Relaxed surfaces of Mn6Fe7 (R-3m)

Miller indices refer to the conventional cell with roughly a = 4.6 Å, c = 24.7 Å. A slab's termination, or an adsorbate's site, needn't be the most stable one. Unless it was free, the lattice is the bulk crystal's, which may come from another functional.

A (0001) slab (14 Fe and 12 Mn atoms, net moment 0.2 μB), relaxed in r2SCAN with the first 11 atoms held:
26
Lattice="4.7371 0 0 -2.3685 4.1024 0 0 0 30.305" pbc="T T F"
Mn 0 0 11.893
Fe 2.369 0.017 13.444
Fe 1.199 2.043 13.444
Fe 3.538 2.043 13.444
Mn 0 0 14.573
Mn 0 2.735 15.732
Mn 2.369 1.367 15.815
Mn 0 0 16.974
Fe -1.169 2.06 18.103
Fe 1.169 2.06 18.103
Fe 0 4.085 18.103
Mn 0 0 7.28
Mn 0 2.735 7.319
Mn 2.369 1.367 8.25
Fe 0 1.355 9.51
Fe -1.195 3.425 9.51
Fe 1.195 3.425 9.51
Mn 2.369 1.367 11.037
Fe 0 2.735 11.487
Mn 0 0 19.656
Fe 2.369 1.367 20.076
Mn 0 2.735 20.486
Fe 1.166 0.673 22.049
Fe 3.571 0.673 22.049
Fe 2.369 2.756 22.049
Mn 0 2.735 23.186

A (0001) slab (14 Fe and 12 Mn atoms, net moment 3 μB), relaxed in r2SCAN with the first 12 atoms held:
26
Lattice="4.7371 0 0 -2.3685 4.1024 0 0 0 29.913" pbc="T T F"
Fe 1.199 0.692 11.798
Fe 3.538 0.692 11.798
Fe 2.369 2.718 11.798
Mn 0 2.735 13.35
Fe 0 0 13.765
Mn 2.369 1.367 14.181
Fe 0 1.385 15.732
Fe -1.169 3.41 15.732
Fe 1.169 3.41 15.732
Mn 2.369 1.367 16.861
Mn 0 0 18.02
Mn 0 2.735 18.103
Fe 1.192 0.688 7.201
Fe 3.546 0.688 7.201
Fe 2.369 2.727 7.201
Mn 0 2.735 8.236
Mn 0 0 9.52
Mn 2.369 1.367 9.467
Mn 0 2.735 10.669
Mn 2.369 1.367 19.252
Fe 0 1.358 20.411
Fe -1.193 3.424 20.411
Fe 1.193 3.424 20.411
Mn 2.369 1.367 21.875
Fe 0 2.735 22.419
Mn 0 0 22.714

A (10-11) slab (42 Fe and 36 Mn atoms), relaxed in r2SCAN:
78
Lattice="4.7371 0 0 0 17.401 0 0 0 26.0568" pbc="T T F"
Fe 2.369 2.572 7.303
Mn 0 3.786 7.316
Fe 0 11.272 7.303
Mn 2.369 12.486 7.316
Mn 0 0.963 7.681
Mn 2.369 9.663 7.681
Mn 2.369 4.909 8.51
Fe 1.238 7.331 8.51
Fe 3.499 7.331 8.51
Mn 0 13.609 8.51
Fe 1.131 16.032 8.51
Fe 3.606 16.032 8.51
Fe 2.369 0.66 8.945
Fe 0 9.361 8.945
Fe 1.175 2.734 9.35
Fe 3.562 2.734 9.35
Fe 1.193 11.435 9.35
Fe 3.544 11.435 9.35
Mn 0 5.202 9.675
Mn 2.369 13.902 9.675
Mn 0 0.459 10.398
Mn 2.369 9.159 10.398
Fe 0 7.639 10.594
Fe 2.369 16.34 10.594
Mn 2.369 6.511 10.824
Mn 0 15.211 10.824
Mn 2.369 4.134 11.251
Mn 0 12.835 11.251
Fe 0 3.038 11.375
Fe 2.369 11.739 11.375
Mn 2.369 1.486 11.615
Mn 0 10.187 11.615
Mn 0 5.499 12.366
Mn 2.369 14.199 12.366
Fe 1.167 7.938 12.625
Fe 3.57 7.938 12.625
Fe 1.202 16.638 12.625
Fe 3.535 16.638 12.625
Fe 0 1.29 13.028
Fe 2.369 9.99 13.028
Fe 1.202 3.342 13.432
Fe 3.535 3.342 13.432
Fe 1.167 12.043 13.432
Fe 3.57 12.043 13.432
Mn 2.369 5.781 13.691
Mn 0 14.482 13.691
Mn 2.369 1.093 14.442
Mn 0 9.793 14.442
Fe 2.369 8.242 14.682
Fe 0 16.942 14.682
Mn 0 7.145 14.806
Mn 2.369 15.846 14.806
Mn 0 4.769 15.233
Mn 2.369 13.47 15.233
Fe 2.369 3.64 15.463
Fe 0 12.341 15.463
Mn 0 2.12 15.659
Mn 2.369 10.821 15.659
Mn 2.369 6.078 16.382
Mn 0 14.778 16.382
Fe 1.193 8.546 16.706
Fe 3.544 8.546 16.706
Fe 1.175 17.246 16.706
Fe 3.562 17.246 16.706
Fe 2.369 1.919 17.112
Fe 0 10.619 17.112
Fe 1.131 3.949 17.546
Fe 3.606 3.949 17.546
Mn 0 6.371 17.547
Fe 1.238 12.649 17.546
Fe 3.499 12.649 17.546
Mn 2.369 15.071 17.547
Mn 0 1.616 18.376
Mn 2.369 10.317 18.376
Mn 2.369 7.494 18.741
Mn 0 16.194 18.741
Fe 2.369 0.007 18.753
Fe 0 8.708 18.753

A (01-12) slab (42 Fe and 36 Mn atoms), relaxed in r2SCAN:
78
Lattice="4.7371 0 0 0 18.0343 0 0 0 24.6795" pbc="T T F"
Fe 1.221 7.349 7.186
Fe 3.516 7.349 7.186
Fe 1.221 16.366 7.186
Fe 3.516 16.366 7.186
Mn 0 4.919 7.275
Mn 0 13.936 7.275
Mn 2.369 0.743 7.399
Mn 2.369 9.76 7.399
Fe 0 2.279 7.611
Fe 0 11.296 7.611
Mn 2.369 3.362 8.059
Mn 2.369 12.379 8.059
Fe 0 8.996 8.422
Fe 0 18.013 8.422
Mn 2.369 5.637 8.837
Mn 2.369 14.655 8.837
Fe 0 6.718 9.147
Fe 0 15.735 9.147
Fe 1.195 1.677 9.647
Fe 3.542 1.677 9.647
Mn 2.369 8.192 9.645
Fe 1.195 10.694 9.647
Fe 3.542 10.694 9.647
Mn 2.369 17.209 9.645
Mn 0 4.037 9.758
Mn 0 13.054 9.758
Mn 2.369 3.712 11.062
Fe 1.165 6.096 11.094
Fe 3.572 6.096 11.094
Mn 2.369 12.729 11.062
Fe 1.165 15.114 11.094
Fe 3.572 15.114 11.094
Mn 0 8.585 11.159
Mn 0 17.602 11.159
Fe 2.369 1.059 11.602
Fe 2.369 10.076 11.602
Mn 0 2.12 11.967
Mn 0 11.137 11.967
Fe 2.369 7.773 12.34
Fe 2.369 16.79 12.34
Mn 0 4.409 12.712
Mn 0 13.426 12.712
Fe 2.369 5.47 13.077
Fe 2.369 14.487 13.077
Mn 0 6.961 13.521
Mn 0 15.978 13.521
Fe 1.165 0.432 13.585
Fe 3.572 0.432 13.585
Mn 2.369 2.817 13.618
Fe 1.165 9.449 13.585
Fe 3.572 9.449 13.585
Mn 2.369 11.834 13.618
Mn 0 2.492 14.922
Mn 0 11.509 14.922
Fe 1.195 4.852 15.033
Fe 3.542 4.852 15.033
Mn 2.369 7.354 15.034
Fe 1.195 13.869 15.033
Fe 3.542 13.869 15.033
Mn 2.369 16.371 15.034
Fe 0 8.827 15.533
Fe 0 17.845 15.533
Mn 2.369 0.891 15.843
Mn 2.369 9.908 15.843
Fe 0 6.55 16.257
Fe 0 15.567 16.257
Mn 2.369 3.166 16.62
Mn 2.369 12.184 16.62
Fe 0 4.25 17.069
Fe 0 13.267 17.069
Mn 2.369 5.786 17.281
Mn 2.369 14.803 17.281
Mn 0 1.609 17.404
Mn 0 10.627 17.404
Fe 1.221 8.197 17.494
Fe 3.516 8.197 17.494
Fe 1.221 17.214 17.494
Fe 3.516 17.214 17.494

A (10-14) slab (42 Fe and 36 Mn atoms), relaxed in r2SCAN:
78
Lattice="4.7371 0 0 0 20.3714 0 0 0 23.9546" pbc="T T F"
Fe 0 3.468 7.223
Fe 0 13.654 7.223
Mn 0 6.284 7.271
Mn 0 16.469 7.271
Mn 0 0.869 7.504
Mn 0 11.055 7.504
Mn 2.369 2.616 7.856
Mn 2.369 12.801 7.856
Fe 1.16 8.601 8.038
Fe 3.577 8.601 8.038
Fe 1.16 18.787 8.038
Fe 3.577 18.787 8.038
Fe 2.369 6.6 8.54
Fe 2.369 16.785 8.54
Fe 1.157 4.549 8.948
Fe 3.58 4.549 8.948
Fe 1.157 14.735 8.948
Fe 3.58 14.735 8.948
Mn 2.369 0.528 9.131
Mn 2.369 10.713 9.131
Mn 0 2.252 9.741
Mn 0 12.437 9.741
Fe 0 9.725 9.751
Fe 0 19.911 9.751
Mn 0 6.998 9.914
Mn 0 17.184 9.914
Mn 2.369 8.432 10.595
Mn 2.369 18.618 10.595
Fe 2.369 5.696 10.722
Fe 2.369 15.881 10.722
Mn 2.369 3.032 10.804
Mn 2.369 13.218 10.804
Mn 0 4.729 11.325
Mn 0 14.914 11.325
Fe 1.204 0.667 11.499
Fe 3.534 0.667 11.499
Fe 1.204 10.852 11.499
Fe 3.534 10.852 11.499
Fe 0 8.812 11.977
Fe 0 18.998 11.977
Fe 1.204 6.772 12.456
Fe 3.534 6.772 12.456
Fe 1.204 16.958 12.456
Fe 3.534 16.958 12.456
Mn 0 2.71 12.63
Mn 0 12.896 12.63
Fe 2.369 1.743 13.233
Mn 2.369 4.407 13.151
Fe 2.369 11.929 13.233
Mn 2.369 14.593 13.151
Mn 2.369 9.192 13.359
Mn 2.369 19.378 13.359
Mn 0 0.441 14.04
Mn 0 10.626 14.04
Mn 0 5.187 14.213
Fe 0 7.899 14.204
Mn 0 15.373 14.213
Fe 0 18.085 14.204
Mn 2.369 6.911 14.824
Mn 2.369 17.097 14.824
Fe 1.157 2.889 15.007
Fe 3.58 2.889 15.007
Fe 1.157 13.075 15.007
Fe 3.58 13.075 15.007
Fe 2.369 0.839 15.415
Fe 2.369 11.025 15.415
Fe 1.16 9.024 15.917
Fe 3.577 9.024 15.917
Fe 1.16 19.209 15.917
Fe 3.577 19.209 15.917
Mn 2.369 4.823 16.098
Mn 2.369 15.009 16.098
Mn 0 6.569 16.45
Mn 0 16.755 16.45
Mn 0 1.155 16.684
Fe 0 3.97 16.732
Mn 0 11.341 16.684
Fe 0 14.156 16.732

A (02-21) slab (42 Fe and 36 Mn atoms, net moment 1.2 μB), relaxed in r2SCAN with the first 28 atoms held:
78
Lattice="4.7371 0 0 -2.3685 17.2391 0 0 0 26.2109" pbc="T T F"
Mn 0 12.672 10.892
Fe 0 16.914 11.229
Mn 2.369 3.916 11.567
Mn 2.369 8.654 11.944
Fe 0 10.202 12.05
Fe 1.169 1.581 12.076
Fe 3.568 1.581 12.076
Mn 2.369 11.325 12.157
Mn 2.369 13.72 12.347
Fe 1.199 6.225 12.428
Fe 3.538 6.225 12.428
Fe 0 14.843 12.454
Mn 2.369 16.391 12.56
Mn 0 3.89 12.937
Fe 0 8.131 13.274
Mn 0 12.373 13.612
Mn 0 17.111 13.989
Fe 0 1.42 14.095
Fe -1.199 10.037 14.12
Fe 1.199 10.037 14.12
Mn 2.369 2.543 14.201
Mn 2.369 4.937 14.392
Fe 0 6.061 14.498
Fe -1.169 14.682 14.473
Fe 1.169 14.682 14.473
Mn 2.369 7.609 14.604
Mn 2.369 12.347 14.981
Fe 2.369 16.588 15.319
Fe 0 0.021 7.189
Mn 0 4.231 7.617
Fe 2.369 10.552 7.93
Fe 1.178 1.902 7.958
Fe 3.559 1.902 7.958
Mn 0 8.965 7.991
Mn 0 11.642 8.174
Fe 1.131 6.549 8.29
Fe 3.607 6.549 8.29
Fe 2.369 15.242 8.324
Mn 0 14.082 8.352
Mn 0 16.76 8.513
Mn 2.369 4.205 8.871
Fe 2.369 8.421 9.182
Mn 2.369 12.755 9.465
Mn 0 0.204 9.899
Fe 2.369 1.766 9.986
Fe -1.181 10.363 10.01
Fe 1.181 10.363 10.01
Mn 0 2.857 10.159
Mn 0 5.247 10.33
Fe 2.369 6.374 10.378
Fe -1.21 15.02 10.366
Fe 1.21 15.02 10.366
Mn 0 7.915 10.54
Mn 0 3.594 15.656
Mn 0 8.356 16.01
Fe 1.212 1.228 16.206
Fe 3.526 1.228 16.206
Fe 2.369 9.906 16.175
Mn 0 11.027 16.219
Mn 0 13.414 16.396
Fe 1.182 5.907 16.543
Fe 3.555 5.907 16.543
Fe 2.369 14.517 16.56
Mn 0 16.038 16.601
Mn 2.369 3.493 17.119
Fe 2.369 7.862 17.37
Mn 2.369 12.094 17.707
Mn 2.369 16.764 17.961
Mn 0 2.186 18.195
Fe 2.369 0.894 18.278
Fe -1.13 9.741 18.264
Fe 1.13 9.741 18.264
Mn 0 4.633 18.388
Fe 2.369 5.731 18.621
Mn 0 7.316 18.557
Fe -1.19 14.454 18.587
Fe 1.19 14.454 18.587
Mn 0 12.087 18.938

A (20-25) slab (42 Fe and 36 Mn atoms), relaxed in r2SCAN:
78
Lattice="4.7371 0 0 -2.3685 18.495 0 0 0 24.8275" pbc="T T F"
Mn 0 1.755 7.348
Mn 2.369 5.637 7.287
Mn 0 16.076 7.428
Fe -1.184 13.565 7.539
Fe 1.184 13.565 7.539
Fe 0 4.437 7.557
Fe 2.369 11.459 7.559
Fe 2.369 0.251 7.706
Fe -1.154 9.311 7.675
Fe 1.154 9.311 7.675
Mn 0 7.026 8.216
Mn 2.369 17.719 8.202
Mn 2.369 2.995 8.262
Mn 0 11.595 9.002
Mn 2.369 15.432 8.984
Mn 2.369 7.571 9.29
Fe 0 14.344 9.385
Fe 1.197 5.137 9.525
Fe 3.54 5.137 9.525
Fe 2.369 10.182 9.547
Fe 1.203 0.979 9.632
Fe 3.534 0.979 9.632
Fe 0 3.069 9.604
Mn 0 17.036 9.887
Mn 2.369 12.901 9.962
Mn 0 9.137 10.083
Mn 2.369 3.173 11.055
Mn 0 6.931 11.051
Mn 2.369 17.591 11.135
Fe -1.201 15.132 11.327
Fe 1.201 15.132 11.327
Fe 2.369 5.884 11.427
Fe 0 13.034 11.39
Fe -1.203 10.944 11.474
Fe 1.203 10.944 11.474
Fe 0 1.727 11.599
Mn 2.369 8.511 11.807
Mn 2.369 0.669 11.977
Mn 0 4.439 12.025
Mn 2.369 13.151 12.805
Mn 0 16.922 12.853
Mn 0 9.08 13.024
Fe 2.369 15.864 13.23
Fe 2.369 4.557 13.44
Fe 1.165 6.647 13.356
Fe 3.572 6.647 13.356
Fe 0 11.707 13.403
Fe 1.167 2.459 13.503
Fe 3.57 2.459 13.503
Mn 0 0 13.695
Mn 2.369 10.66 13.779
Mn 0 14.418 13.774
Mn 2.369 8.454 14.747
Mn 2.369 0.555 14.942
Mn 0 4.689 14.868
Fe 2.369 14.521 15.226
Fe -1.165 16.612 15.198
Fe 1.165 16.612 15.198
Fe 0 7.409 15.283
Fe -1.171 12.454 15.305
Fe 1.171 12.454 15.305
Fe 2.369 3.246 15.445
Mn 0 10.02 15.54
Mn 0 2.158 15.845
Mn 2.369 5.996 15.828
Mn 2.369 10.565 16.614
Mn 0 14.596 16.568
Mn 2.369 18.366 16.628
Fe 0 17.339 17.124
Fe 1.215 8.279 17.155
Fe 3.522 8.279 17.155
Fe 1.184 4.025 17.29
Fe 3.553 4.025 17.29
Fe 0 6.131 17.271
Fe 2.369 13.155 17.272
Mn 2.369 1.515 17.402
Mn 0 11.955 17.544
Mn 2.369 15.836 17.482
